Relaxed structures from a DFT study of one H2O molecule in phosphosilicate glass with one P to eight Si (modelled as Si32P4O74)

They can include metastable forms, forms that only their symmetry keeps from distorting, and reference structures, such as a clean host or a free molecule. Many lattices were held, and may come from another functional. Learned potentials proposed many of the starting structures, and made any amorphous part.

A cell of the film with one added H2O (2 H, 75 O, 4 P and 32 Si atoms), relaxed in r2SCAN+rVV10:
113
Lattice="12.0731 -0.0934 -0.0073 -0.094 11.4388 0.0469 -0.0072 0.0464 11.8446" pbc="T T T"
O 0.347 0.716 0.05
O 2.992 1.052 0.031
Si 4.094 5.964 0.151
O 5.539 1.663 0.327
Si 8.547 10.194 0.421
O 9.923 11.022 0.373
Si 7.117 1.425 0.465
O 1.333 3.074 0.518
O 7.584 4.846 0.462
O 7.319 11.249 0.555
Si 1.588 1.496 0.663
O 9.961 2.745 0.751
Si 1.428 4.636 0.773
P 6.937 6.108 0.786
O 3.968 9.877 0.791
O 2.993 5.036 0.859
O 5.409 6.026 1.133
O 8.58 9.247 1.738
O 7.624 2.194 1.81
O 7.574 6.814 2.044
O 6.027 8.856 2.045
O 1.614 1.079 2.209
Si 9.144 2.653 2.157
O 0.728 4.877 2.237
Si 4.63 9.615 2.218
O 0.774 7.448 2.436
Si 7.478 8.382 2.532
O 9.388 4.038 2.983
O 4.873 11.045 2.966
O 9.659 1.478 3.136
P 0.577 6.17 3.1
O 3.686 8.694 3.175
Si 1.09 0.283 3.477
O 11.498 11.288 3.567
O 11.222 5.888 3.724
O 1.735 10.322 3.692
O 7.674 8.545 4.129
Si 10.236 0.413 4.177
Si 10.304 4.614 4.182
O 1.61 5.872 4.256
Si 2.808 9.365 4.37
O 9.114 10.666 4.555
Si 5.032 11.178 4.575
O 1.5 1.292 4.674
O 11.324 3.481 4.756
O 4.823 1.296 4.939
O 6.518 10.774 5.012
Si 7.848 9.85 5.107
O 3.875 10.252 5.248
O 2.066 8.272 5.297
O 9.372 5.096 5.42
O 4.011 6.579 5.397
Si 2.379 6.691 5.427
O 10.568 1.121 5.605
Si 11.187 2.533 6.072
Si 1.687 1.41 6.241
O 5.115 3.373 6.206
P 4.666 1.894 6.378
O 3.129 2.035 6.609
Si 4.978 6.87 6.683
O 5.801 8.243 6.689
O 8.027 9.449 6.676
O 0.539 2.381 6.812
O 7.661 3.618 6.806
O 6.077 5.699 6.752
O 1.839 6.041 6.811
Si 9.08 4.385 6.852
O 1.478 11.316 6.875
O 10.236 3.28 7.139
Si 6.195 4.153 7.17
O 5.375 1.178 7.43
Si 6.852 8.969 7.699
O 3.995 6.936 7.978
O 9.062 5.446 8.058
O 3.463 10.558 8.1
Si 2.703 5.963 8.186
P 1.975 10.949 8.312
O 3.32 4.494 8.442
O 6.087 10.184 8.435
O 1.224 9.619 8.65
O 5.863 3.986 8.739
H 0.165 3.387 8.907
O 7.401 7.997 8.882
O 1.859 0.608 9.22
Si 4.705 10.492 9.186
O 11.352 5.623 9.302
H 1.318 2.53 9.429
O 1.843 6.472 9.426
Si 4.466 4.155 9.545
Si 9.763 5.433 9.52
O 0.854 3.373 9.584
O 4.849 0.328 10.094
O 4.312 9.222 10.125
O 9.549 4.006 10.225
Si 0.43 6.403 10.197
Si 0.59 9.406 10.179
O 4.053 2.824 10.3
O 9.187 6.719 10.325
O 11.474 10.392 10.255
O 10.416 1.468 10.352
Si 8.01 7.823 10.373
O -0.033 7.945 10.383
O 4.576 5.389 10.589
O 8.424 9.278 10.949
O 7.944 2.071 11.048
Si 9.472 2.623 11.035
Si 11.104 0.21 11.12
Si 4.341 1.466 11.107
O 1.859 9.539 11.175
Si 3.376 9.028 11.427
O 6.922 7.233 11.467
O 0.62 5.625 11.591
O 3.449 7.471 11.823

A cell of the film with one added H2O (2 H, 75 O, 4 P and 32 Si atoms), relaxed in r2SCAN+rVV10:
113
Lattice="12.0731 -0.0934 -0.0073 -0.094 11.4388 0.0469 -0.0072 0.0464 11.8446" pbc="T T T"
O 3.036 1.072 0.094
O 0.394 0.626 0.171
Si 4.085 5.937 0.167
O 5.582 1.685 0.253
O 1.303 3.078 0.335
Si 8.552 10.192 0.411
O 9.915 11.041 0.366
Si 7.147 1.42 0.459
O 7.593 4.83 0.454
O 7.316 11.241 0.547
Si 1.611 1.523 0.674
Si 1.429 4.619 0.735
O 4.019 9.873 0.74
P 6.947 6.093 0.775
O 9.989 2.754 0.85
O 2.993 5.004 0.895
O 5.418 6 1.122
O 8.589 9.244 1.727
O 7.623 2.181 1.817
O 7.587 6.803 2.03
O 6.037 8.828 2.044
Si 9.129 2.639 2.23
O 0.691 4.825 2.185
Si 4.649 9.607 2.182
O 1.625 1.297 2.266
O 0.714 7.392 2.352
Si 7.496 8.37 2.524
O 4.904 11.029 2.945
P 0.545 6.128 3.05
O 9.34 4.02 3.066
O 3.656 8.699 3.099
O 9.613 1.465 3.22
O 11.636 -0.073 3.518
Si 1.129 0.392 3.485
O 1.799 10.427 3.603
O 11.212 5.844 3.714
O 7.699 8.543 4.118
Si 10.273 0.413 4.23
Si 10.291 4.595 4.24
O 1.609 5.868 4.189
Si 2.794 9.391 4.293
O 9.175 10.635 4.591
Si 5.053 11.143 4.556
O 1.547 1.316 4.741
O 11.316 3.47 4.813
O 4.802 1.25 4.936
O 6.548 10.771 4.997
Si 7.881 9.84 5.109
O 1.995 8.303 5.182
O 3.895 10.2 5.207
O 3.979 6.655 5.339
Si 2.346 6.731 5.354
O 9.383 5.107 5.483
O 10.638 1.097 5.656
Si 11.199 2.527 6.145
O 5.08 3.36 6.145
Si 1.69 1.422 6.315
P 4.686 1.872 6.364
O 6.063 5.698 6.605
Si 4.969 6.876 6.618
O 3.169 1.966 6.696
O 5.792 8.242 6.685
O 8.027 9.418 6.671
O 7.621 3.623 6.798
O 1.823 6.092 6.75
O 0.568 2.427 6.871
Si 9.058 4.356 6.892
O 1.433 11.331 6.939
Si 6.15 4.175 7.096
O 10.205 3.255 7.177
O 5.475 1.197 7.392
Si 6.853 8.957 7.696
H 7.336 0.894 7.913
O 4.021 6.849 7.94
O 9.021 5.393 8.12
Si 2.656 5.994 8.143
O 3.454 10.547 8.074
O 8.221 0.837 8.313
O 6.054 10.151 8.428
P 1.967 10.928 8.353
O 3.118 4.486 8.513
O 5.731 4.061 8.647
O 1.228 9.582 8.672
O 7.4 7.983 8.879
H 8.08 1.166 9.213
Si 4.674 10.443 9.18
O 1.89 0.535 9.318
O 11.364 5.635 9.287
O 1.803 6.596 9.35
Si 4.365 4.154 9.515
Si 9.779 5.431 9.548
O 4.83 0.278 10.093
O 4.264 9.162 10.092
O 4.047 2.782 10.241
Si 0.421 6.461 10.17
Si 0.587 9.417 10.202
O 9.618 4.042 10.334
O 9.209 6.732 10.333
O 11.491 10.42 10.274
Si 8.016 7.82 10.368
O 11.992 7.879 10.415
O 10.562 1.548 10.451
O 4.511 5.359 10.59
O 8.422 9.275 10.945
Si 4.346 1.449 11.084
O 8.042 2.046 11.068
Si 9.558 2.651 11.121
Si 11.154 0.218 11.173
O 1.85 9.509 11.211
Si 3.369 8.997 11.427
O 0.686 5.615 11.512
O 6.925 7.216 11.455
O 3.441 7.446 11.853

A cell of the film with one added H2O (2 H, 75 O, 4 P and 32 Si atoms), relaxed in r2SCAN+rVV10:
113
Lattice="12.0731 -0.0934 -0.0073 -0.094 11.4388 0.0469 -0.0072 0.0464 11.8446" pbc="T T T"
O 0.333 0.747 0.01
Si 4.077 6.003 0.109
O 5.526 1.696 0.288
O 9.9 11.068 0.318
Si 7.104 1.458 0.427
O 7.561 4.883 0.416
Si 8.529 10.23 0.375
O 1.312 3.107 0.479
O 7.299 11.281 0.518
Si 1.574 1.53 0.62
O 9.948 2.783 0.713
Si 1.411 4.67 0.73
P 6.918 6.145 0.744
O 2.976 5.07 0.811
O 3.952 9.914 0.751
O 5.39 6.066 1.095
O 8.571 9.282 1.691
O 7.612 2.229 1.77
O 7.56 6.851 1.999
O 6.017 8.896 2
Si 9.132 2.687 2.12
O 1.603 1.109 2.164
O 0.714 4.912 2.194
Si 4.619 9.652 2.176
O 0.759 7.483 2.394
Si 7.467 8.419 2.487
O 9.375 4.071 2.947
O 4.86 11.083 2.924
O 9.648 1.51 3.094
P 0.563 6.205 3.057
O 3.678 8.728 3.135
Si 1.081 0.315 3.434
O 11.489 11.325 3.531
O 1.721 10.35 3.648
O 11.208 5.922 3.682
Si 10.226 0.448 4.14
Si 10.292 4.648 4.144
O 7.664 8.582 4.083
O 1.597 5.906 4.212
Si 2.797 9.398 4.329
O 9.103 10.701 4.517
Si 5.019 11.215 4.533
O 1.501 1.323 4.628
O 11.313 3.517 4.72
O 4.814 1.333 4.898
O 6.505 10.808 4.968
Si 7.836 9.885 5.064
O 3.861 10.291 5.206
O 2.058 8.304 5.257
O 9.362 5.131 5.383
O 3.998 6.606 5.354
Si 2.367 6.721 5.386
O 10.553 1.159 5.566
Si 11.178 2.568 6.036
Si 1.678 1.44 6.196
O 5.101 3.408 6.17
P 4.656 1.929 6.339
O 3.119 2.065 6.571
Si 4.961 6.902 6.642
O 5.78 8.278 6.647
O 8.009 9.48 6.633
O 6.066 5.734 6.713
O 0.529 2.405 6.768
O 7.649 3.651 6.764
Si 9.068 4.418 6.813
O 1.825 6.069 6.767
O 1.469 11.345 6.826
O 10.224 3.314 7.103
Si 6.184 4.189 7.131
O 5.367 1.211 7.389
Si 6.833 9.003 7.655
O 3.977 6.966 7.935
O 9.043 5.479 8.019
Si 2.686 5.99 8.143
O 3.449 10.593 8.06
P 1.961 10.984 8.267
O 3.313 4.525 8.403
O 6.073 10.219 8.392
O 1.209 9.653 8.606
O 5.858 4.024 8.702
O 7.381 8.03 8.839
H 0.024 3.337 9.08
Si 4.692 10.529 9.145
O 1.84 0.646 9.17
H 1.349 2.616 9.329
O 11.331 5.664 9.265
O 1.827 6.505 9.383
O 0.882 3.451 9.508
Si 4.46 4.194 9.507
Si 9.743 5.473 9.481
O 4.837 0.367 10.051
O 4.301 9.26 10.086
Si 0.577 9.443 10.135
O 9.54 4.042 10.187
Si 0.416 6.438 10.155
O 11.459 10.429 10.21
O 10.421 1.521 10.309
O 4.046 2.865 10.264
O 9.164 6.755 10.286
Si 7.987 7.86 10.331
O -0.043 7.982 10.344
O 4.566 5.431 10.548
O 8.403 9.316 10.903
O 7.936 2.097 11.008
Si 9.458 2.66 10.999
Si 11.092 0.248 11.075
Si 4.329 1.503 11.066
O 1.846 9.581 11.131
O 6.899 7.272 11.426
Si 3.361 9.067 11.386
O 0.602 5.658 11.548
O 2.971 1.137 11.83
O 3.43 7.509 11.781

A cell of the film with one added H2O (2 H, 75 O, 4 P and 32 Si atoms), relaxed in r2SCAN+rVV10:
113
Lattice="12.0731 -0.0934 -0.0073 -0.094 11.4388 0.0469 -0.0072 0.0464 11.8446" pbc="T T T"
O 3.506 7.353 0.043
O 0.404 0.608 0.147
O 3.05 0.994 0.127
Si 4.127 5.885 0.213
O 5.596 1.588 0.316
O 1.353 3.032 0.385
Si 8.59 10.113 0.423
O 9.956 10.958 0.372
Si 7.168 1.335 0.469
O 7.631 4.755 0.482
O 7.352 11.156 0.547
Si 1.627 1.466 0.696
O 10.01 2.672 0.816
Si 1.464 4.569 0.803
P 6.987 6.018 0.807
O 4.059 9.818 0.781
O 3.024 4.969 0.942
O 5.462 5.934 1.166
O 8.632 9.171 1.745
O 7.664 2.077 1.832
O 7.636 6.731 2.056
O 6.082 8.762 2.064
Si 9.173 2.542 2.21
Si 4.693 9.541 2.219
O 1.606 1.209 2.281
O 0.75 4.759 2.263
O 0.768 7.325 2.419
Si 7.537 8.299 2.543
O 4.95 10.961 2.982
O 9.372 3.917 3.054
P 0.56 6.067 3.118
O 3.719 8.621 3.146
O 9.695 1.365 3.18
Si 1.154 0.288 3.503
O 1.857 10.343 3.596
O 11.576 11.227 3.613
O 11.188 5.779 3.686
O 7.739 8.465 4.141
Si 10.305 0.325 4.231
Si 10.301 4.52 4.229
O 1.562 5.804 4.307
Si 2.836 9.315 4.325
O 9.188 10.57 4.616
Si 5.081 11.082 4.595
O 1.56 1.221 4.755
O 11.343 3.417 4.819
O 4.847 1.189 4.976
O 6.57 10.686 5.041
Si 7.902 9.763 5.132
O 2.03 8.255 5.233
O 3.919 10.145 5.242
O 3.961 6.572 5.42
Si 2.321 6.68 5.45
O 9.355 5.002 5.459
O 10.639 1.04 5.652
Si 11.228 2.462 6.136
O 5.123 3.287 6.195
Si 1.719 1.342 6.327
P 4.708 1.8 6.411
H 10.483 7.316 6.384
O 11.423 7.106 6.471
O 6.089 5.627 6.65
O 3.18 1.927 6.692
Si 4.981 6.796 6.671
O 5.803 8.17 6.723
O 8.061 9.326 6.696
O 0.583 2.338 6.877
O 7.655 3.553 6.894
Si 9.088 4.29 6.896
O 1.847 6.04 6.862
O 1.488 11.252 6.959
O 10.227 3.176 7.177
Si 6.175 4.104 7.154
H 11.498 6.616 7.302
O 5.459 1.116 7.456
Si 6.876 8.874 7.724
O 4.072 6.774 8.021
O 9.128 5.369 8.092
O 3.515 10.462 8.095
Si 2.702 5.929 8.233
P 2.029 10.849 8.37
O 6.133 10.095 8.471
O 3.146 4.413 8.584
O 5.76 4 8.704
O 1.287 9.505 8.696
O 7.434 7.894 8.898
Si 4.736 10.394 9.204
O 1.95 0.459 9.333
O 11.421 5.585 9.325
O 1.862 6.526 9.456
Si 4.4 4.084 9.578
Si 9.827 5.36 9.555
O 4.861 0.219 10.128
O 4.331 9.113 10.126
Si 0.464 6.406 10.248
Si 0.64 9.358 10.223
O 4.08 2.72 10.311
O 9.637 3.951 10.292
O 9.242 6.647 10.347
O 11.537 10.358 10.273
O 10.536 1.447 10.414
Si 8.049 7.735 10.39
O -0.041 7.92 10.466
O 4.553 5.296 10.643
O 8.465 9.192 10.956
Si 4.37 1.373 11.132
O 8.027 1.988 11.072
Si 9.545 2.562 11.093
Si 11.172 0.152 11.164
O 1.902 9.452 11.233
O 6.964 7.138 11.483
Si 3.425 8.948 11.454
O 0.684 5.559 11.594

A cell of the film with one added H2O (2 H, 75 O, 4 P and 32 Si atoms), relaxed in r2SCAN+rVV10:
113
Lattice="11.4814 -0.0971 -0.2241 -0.0976 11.6864 0.1578 -0.2229 0.1594 11.5289" pbc="T T T"
O 10.418 3.476 -0.072
O 9.103 8.393 0.054
O 7.835 3.523 0.32
Si 11.302 2.261 0.48
Si 9.202 4.378 0.508
O 10.303 0.987 0.734
O 3.083 9.458 0.873
O 4.227 7.101 0.95
O 8.465 10.852 1.039
O 2.282 0.187 1.076
P 5.78 6.93 1.077
O 1.475 5.033 1.266
O 0.43 8.159 1.319
O 5.449 0.971 1.377
O 10.799 10.404 1.535
O 6.47 8.145 1.555
P 9.698 11.481 1.793
O 9.507 4.79 2.02
O 6.006 5.731 2.002
Si 2.701 10.538 1.997
O 0.536 2.797 2.112
P 1.526 4.025 2.311
Si 0.152 9.277 2.441
O 2.913 3.329 2.49
Si 5.096 0.407 2.854
O 1.543 9.93 2.938
O 3.979 10.846 2.907
O 9.524 0.151 3.017
H 6.801 7.712 3.088
O 5.456 3.814 3.245
O 10.828 8.543 3.418
Si 4.082 3.124 3.637
Si 9.283 4.858 3.618
Si 6.256 5.234 3.621
O 1.113 4.541 3.736
O 6.326 11.52 3.713
O 4.353 1.537 3.753
O 7.733 4.639 3.92
O 6.893 7.088 3.872
O 9.76 6.288 4.177
O 10.201 3.705 4.293
Si 10.653 7.525 4.649
H 6.542 7.48 4.691
Si 0.286 3.748 4.907
O 0.84 2.228 5.01
O 3.501 3.84 4.976
O 5.457 5.573 5.034
Si 7.004 11.296 5.142
O 3.059 6.55 5.24
O 7.85 9.917 5.22
O 7.884 0.94 5.404
O 0.557 7.067 5.445
Si 3.988 5.265 5.616
O 9.965 8.395 5.809
O 10.397 0.963 6.037
O 2.087 9.041 5.982
Si 1.987 7.419 6.093
Si 0.506 1.305 6.311
Si 8.594 9.014 6.344
O 5.833 11.179 6.293
O 0.506 4.446 6.358
O 1.213 11.6 6.366
Si 8.93 1.437 6.504
O 4.945 8.797 6.607
O 8.76 3.019 6.744
O 7.644 7.764 6.758
Si 2.063 10.345 6.918
P 4.967 10.174 7.09
O 3.586 10.906 7.105
O 3.902 5.052 7.218
O 0.86 2.211 7.639
O 8.947 9.903 7.632
O 8.463 5.414 7.716
O 2.128 6.946 7.652
Si 0.548 3.804 7.867
O 8.677 0.733 7.954
Si 7.681 6.789 8.041
Si 8.989 3.927 8.065
Si 2.862 5.652 8.321
O 10.59 3.925 8.373
O 1.517 9.914 8.374
O 6.18 6.512 8.559
O 5.508 10.351 8.552
Si 9.35 11.1 8.622
O 10.948 11.359 8.639
O 1.727 4.547 8.693
O 8.476 7.575 9.208
O 8.129 3.321 9.302
Si 0.757 10.75 9.525
O 3.799 6.013 9.606
Si 5.399 5.875 9.811
O 1.878 0.161 9.947
O 5.79 4.335 9.996
Si 5.268 10.101 10.14
O 8.959 10.767 10.13
O 10.821 7.215 10.341
O 4.25 8.859 10.338
Si 6.951 3.297 10.415
O 6.192 1.881 10.563
Si 9.228 7.3 10.598
O 0.292 9.754 10.692
O 6.68 9.756 10.788
O 1.924 7.695 10.905
O 4.669 11.402 10.854
O 3.497 1.922 11.058
Si 2.065 1.164 11.197
O 0.781 2.154 11.201
O 8.768 5.876 11.168
O 5.951 6.651 11.162
Si 4.941 1.198 11.316
Si 0.448 8.241 11.254
Si 8.176 9.984 11.285
Si 3.255 8.352 11.511

A cell of the film with one added H2O (2 H, 75 O, 4 P and 32 Si atoms), relaxed in r2SCAN+rVV10:
113
Lattice="11.4814 -0.0971 -0.2241 -0.0976 11.6864 0.1578 -0.2229 0.1594 11.5289" pbc="T T T"
Si 5.2 1.037 -0.019
O 10.296 3.385 -0.028
O 9.106 8.315 -0.026
Si 3.545 8.182 0.135
O 7.696 3.67 0.28
Si 11.232 2.204 0.495
Si 9.138 4.386 0.503
O 10.309 0.868 0.68
O 8.423 10.778 0.928
O 3.081 9.439 1.001
O 2.167 0.15 1.115
O 4.325 7.13 1.132
P 5.896 7.061 1.082
O 1.401 4.948 1.215
O 6.546 8.364 1.167
O 0.469 8.116 1.31
O 10.752 10.278 1.454
O 5.506 1.082 1.581
P 9.666 11.358 1.694
O 9.418 4.934 1.982
H 7.545 2.203 2.139
O 0.412 2.765 2.148
Si 2.628 10.543 2.071
O 6.319 6.12 2.233
P 1.424 3.977 2.294
Si 0.116 9.204 2.432
O 2.793 3.234 2.483
O 8.395 2.409 2.552
O 9.487 -0.005 2.934
H 8.724 1.573 2.944
Si 5.044 0.447 3.009
O 5.322 3.871 2.962
O 1.459 9.914 2.988
O 3.866 10.955 2.994
O 10.743 8.463 3.369
Si 6.2 5.113 3.513
Si 4.001 3.17 3.58
Si 9.213 4.83 3.58
O 1.059 4.556 3.705
O 4.356 1.631 3.886
O 6.2 11.481 3.919
O 7.66 4.683 3.971
O 10.154 3.692 4.242
O 9.676 6.242 4.22
Si 10.61 7.47 4.63
O 5.458 5.75 4.805
Si 0.228 3.774 4.886
O 3.538 4.008 4.877
O 0.83 2.272 4.994
O 3.073 6.702 5.154
O 7.924 9.881 5.179
Si 7.008 11.202 5.27
O 0.55 7.031 5.356
O 7.864 0.876 5.498
Si 4.023 5.442 5.501
O 9.992 8.341 5.826
O 1.982 9.083 5.915
O 10.39 0.958 5.982
Si 1.943 7.469 6.032
Si 0.49 1.335 6.284
O 0.421 4.474 6.334
Si 8.611 8.972 6.333
O 1.194 11.639 6.312
Si 8.951 1.397 6.552
O 6.027 10.95 6.556
O 3.63 10.989 6.723
O 8.777 2.979 6.775
O 7.633 7.75 6.75
Si 2.102 10.411 6.805
O 3.971 5.202 7.101
O 4.792 8.757 7.114
P 4.876 10.205 7.264
O 0.822 2.238 7.616
O 2.094 6.972 7.58
O 8.968 9.897 7.599
O 8.401 5.36 7.696
Si 0.53 3.838 7.841
O 8.81 0.707 8.021
Si 7.71 6.782 8.034
Si 8.979 3.907 8.087
Si 2.893 5.707 8.229
O 1.782 10.019 8.339
O 10.589 3.958 8.393
O 11.078 11.252 8.547
O 1.778 4.564 8.581
Si 9.473 11.034 8.61
O 6.248 6.577 8.672
O 5.009 10.712 8.738
O 8.65 7.543 9.103
O 8.115 3.277 9.318
O 3.807 6.037 9.536
Si 0.906 10.735 9.49
O 5.727 4.281 9.846
Si 5.391 5.854 9.817
O 1.92 0.206 9.977
O 9.184 10.67 10.134
Si 5.245 10.154 10.25
O 10.929 7.189 10.319
Si 6.894 3.307 10.386
O 6.8 9.823 10.398
Si 9.329 7.252 10.524
O 4.322 8.852 10.499
O 0.486 9.691 10.633
O 6.174 1.884 10.674
O 8.848 5.823 11.049
O 2.04 7.619 11.023
O 3.515 1.867 11.218
Si 8.206 9.907 11.162
Si 2.048 1.163 11.265
O 0.772 2.169 11.253
O 5.901 6.433 11.276
Si 0.554 8.196 11.256
O 4.799 11.327 11.251

A cell of the film with one added H2O (2 H, 75 O, 4 P and 32 Si atoms), relaxed in r2SCAN+rVV10:
113
Lattice="11.4814 -0.0971 -0.2241 -0.0976 11.6864 0.1578 -0.2229 0.1594 11.5289" pbc="T T T"
O 10.419 3.485 -0.139
Si 5.231 1.021 -0.016
O 9.066 8.359 0.026
O 4.144 4.562 0.24
Si 3.53 8.201 0.235
O 7.818 3.568 0.314
Si 11.262 2.228 0.376
O 10.243 0.959 0.517
Si 9.21 4.381 0.469
H 3.261 4.9 0.493
O 8.339 10.875 0.881
O 2.191 0.176 1.08
P 5.923 7.105 1.104
O 3.071 9.451 1.112
O 1.57 4.846 1.228
O 4.353 7.163 1.205
O 6.548 8.419 1.242
O 0.369 8.272 1.374
O 5.479 1.027 1.583
O 10.633 10.454 1.573
P 9.533 11.556 1.651
O 9.522 4.752 1.993
O 0.413 2.715 2.069
Si 2.6 10.602 2.12
O 6.388 6.118 2.205
P 1.47 3.861 2.301
Si 0.018 9.369 2.493
O 2.783 3.048 2.554
O 9.277 0.388 2.803
O 5.316 3.865 2.921
Si 5.083 0.419 3.036
O 1.38 10.059 3.024
O 3.812 11.009 3.074
O 10.68 8.602 3.447
Si 6.221 5.085 3.455
Si 4.05 3.127 3.591
Si 9.241 4.841 3.575
O 1.051 4.482 3.67
O 7.683 4.576 3.868
O 6.216 11.375 3.912
O 4.496 1.628 3.956
O 9.636 6.303 4.116
O 10.146 3.72 4.302
Si 10.598 7.492 4.609
O 3.558 4.008 4.847
O 5.503 5.732 4.761
Si 0.233 3.744 4.887
O 0.79 2.229 4.981
O 3.092 6.693 5.09
O 0.553 6.999 5.228
O 8.02 9.864 5.188
Si 7.023 11.132 5.27
Si 4.057 5.445 5.453
O 7.797 0.832 5.562
O 10.003 8.234 5.899
O 1.931 9.054 5.871
O 10.356 0.929 5.995
Si 1.932 7.435 5.953
Si 0.458 1.302 6.282
O 0.486 4.464 6.311
O 1.169 11.611 6.303
Si 8.644 8.945 6.374
O 6.026 10.769 6.522
Si 8.916 1.374 6.571
O 3.617 10.923 6.682
O 8.755 2.962 6.781
O 7.615 7.774 6.812
Si 2.077 10.372 6.772
O 3.996 5.207 7.05
O 4.681 8.651 7.1
P 4.835 10.096 7.232
O 2.053 6.922 7.497
O 0.817 2.22 7.598
O 9.035 9.888 7.614
O 8.414 5.369 7.704
Si 0.561 3.826 7.821
O 8.805 0.698 8.05
Si 8.99 3.909 8.077
Si 7.695 6.775 8.081
Si 2.912 5.707 8.17
O 10.609 3.963 8.348
O 1.753 9.985 8.309
O 1.821 4.539 8.557
Si 9.489 11.036 8.634
O 11.092 11.284 8.59
O 6.245 6.541 8.713
O 4.976 10.615 8.701
O 8.647 7.539 9.144
O 8.157 3.28 9.33
O 3.812 6.096 9.457
Si 0.931 10.731 9.478
O 1.99 0.186 9.936
O 5.797 4.296 9.901
Si 5.36 5.85 9.885
O 9.175 10.65 10.144
Si 5.208 10.127 10.236
Si 6.944 3.293 10.415
O 10.907 7.229 10.421
O 6.767 9.803 10.391
Si 9.3 7.296 10.583
O 4.254 8.864 10.554
O 0.524 9.715 10.648
O 6.203 1.875 10.683
O 8.81 5.878 11.136
Si 2.089 1.153 11.217
O 3.551 1.885 11.186
O 0.818 2.168 11.165
O 2.001 7.613 11.195
Si 8.16 9.939 11.174
O 4.78 11.334 11.201
O 5.936 6.571 11.257
Si 0.527 8.254 11.344
H 3.735 3.842 11.406

A cell of the film with one added H2O (2 H, 75 O, 4 P and 32 Si atoms), relaxed in r2SCAN+rVV10:
113
Lattice="11.4814 -0.0971 -0.2241 -0.0976 11.6864 0.1578 -0.2229 0.1594 11.5289" pbc="T T T"
O 10.416 3.473 -0.14
Si 5.225 1.043 -0.045
O 9.016 8.35 0.048
Si 3.511 8.184 0.21
O 7.829 3.557 0.327
Si 11.274 2.223 0.374
O 10.266 0.941 0.509
Si 9.221 4.376 0.473
O 8.35 10.878 0.897
O 2.196 0.151 1.032
O 4.309 7.081 1.143
P 5.876 7.099 1.103
O 3.103 9.418 1.129
O 1.535 4.868 1.222
O 6.448 8.435 1.291
O 0.376 8.284 1.375
O 5.516 1.072 1.547
O 10.63 10.446 1.617
P 9.547 11.565 1.664
O 9.524 4.759 1.996
O 0.417 2.71 2.068
Si 2.631 10.606 2.098
O 6.37 6.136 2.213
P 1.461 3.88 2.284
O 2.781 3.068 2.539
Si 0.052 9.375 2.511
O 9.288 0.426 2.802
O 5.269 3.924 2.878
Si 5.121 0.458 2.997
O 1.417 10.073 3.019
O 3.846 11.061 3.021
H 5.971 8.733 3.403
Si 6.21 5.092 3.461
O 10.748 8.582 3.476
Si 4.037 3.138 3.576
Si 9.243 4.847 3.579
O 1.054 4.466 3.679
O 4.529 1.657 3.929
O 7.675 4.585 3.856
O 6.279 11.456 3.863
O 9.63 6.311 4.124
O 5.463 8.831 4.226
O 10.142 3.727 4.313
Si 10.62 7.476 4.634
O 5.504 5.721 4.791
H 5.61 8.035 4.755
Si 0.233 3.725 4.887
O 3.573 3.983 4.869
O 0.766 2.201 4.98
O 3.093 6.658 5.142
O 8.072 9.895 5.173
Si 7.008 11.114 5.243
O 0.55 6.948 5.289
Si 4.056 5.411 5.495
O 7.767 0.811 5.596
O 10.021 8.238 5.912
O 1.91 9.014 5.905
O 10.335 0.91 6.008
Si 1.931 7.398 6.004
Si 0.44 1.274 6.283
O 0.499 4.431 6.319
O 1.154 11.582 6.303
Si 8.667 8.971 6.363
O 6.014 10.731 6.492
Si 8.894 1.36 6.583
O 3.607 10.879 6.681
O 8.739 2.953 6.782
O 7.626 7.792 6.786
Si 2.064 10.346 6.782
O 4.011 5.177 7.097
O 4.688 8.612 7.129
P 4.836 10.062 7.22
O 0.812 2.187 7.599
O 2.075 6.892 7.552
O 9.035 9.893 7.623
O 8.46 5.389 7.662
Si 0.563 3.792 7.827
Si 7.726 6.783 8.044
O 8.798 0.704 8.076
Si 8.993 3.914 8.062
Si 2.916 5.663 8.221
O 10.608 3.939 8.346
O 1.738 9.974 8.323
O 1.821 4.497 8.576
Si 9.488 11.042 8.644
O 11.088 11.296 8.592
O 6.264 6.506 8.654
O 4.994 10.598 8.686
O 8.615 7.545 9.154
O 8.121 3.342 9.315
O 3.821 6.023 9.533
Si 0.932 10.755 9.482
Si 5.406 5.87 9.849
O 2.004 0.215 9.9
O 5.757 4.311 10.014
Si 5.2 10.135 10.231
O 9.181 10.633 10.151
Si 6.941 3.296 10.43
O 10.879 7.282 10.411
O 6.756 9.81 10.422
O 4.26 8.857 10.548
O 6.216 1.867 10.646
Si 9.277 7.306 10.593
O 0.518 9.766 10.676
O 8.816 5.872 11.136
O 1.974 7.642 11.143
Si 2.104 1.172 11.194
O 3.555 1.905 11.176
O 0.818 2.168 11.151
Si 8.157 9.951 11.186
O 4.765 11.347 11.186
O 5.938 6.573 11.255
Si 0.511 8.29 11.338
